Relaxed surfaces of Ca3Ni2Ge2Se3 (I4/mmm)

Miller indices refer to the conventional cell with roughly a = 4.1 Å, c = 26.6 Å. A slab's termination, or an adsorbate's site, needn't be the most stable one. Unless it was free, the lattice is the bulk crystal's, which may come from another functional.

A (001) slab (3 Ca, 2 Ge, 2 Ni and 3 Se atoms), relaxed in r2SCAN+rVV10 with the first 4 atoms held:
10
Lattice="4.047 0 0 0 4.047 0 0 0 26.2256" pbc="T T F"
Ca 0 0 11.588
Se 2.023 2.023 12.246
Se 0 0 15.152
Ca 2.023 2.023 15.152
Ge 0 0 7.657
Ni 2.023 0 8.729
Ni 0 2.023 8.729
Ge 2.023 2.023 9.766
Ca 0 0 18.059
Se 2.023 2.023 18.177

A (001) slab (3 Ca, 2 Ge, 2 Ni and 3 Se atoms), relaxed in r2SCAN+rVV10 with the first 5 atoms held:
10
Lattice="4.047 0 0 0 4.047 0 0 0 25.1662" pbc="T T F"
Ni 2.023 0 11.13
Ni 0 2.023 11.13
Ge 2.023 2.023 12.246
Ca 0 0 14.092
Se 2.023 2.023 14.751
Se 0 0 7.492
Ca 2.023 2.023 8.42
Ge 0 0 9.974
Se 0 0 17.575
Ca 2.023 2.023 17.636
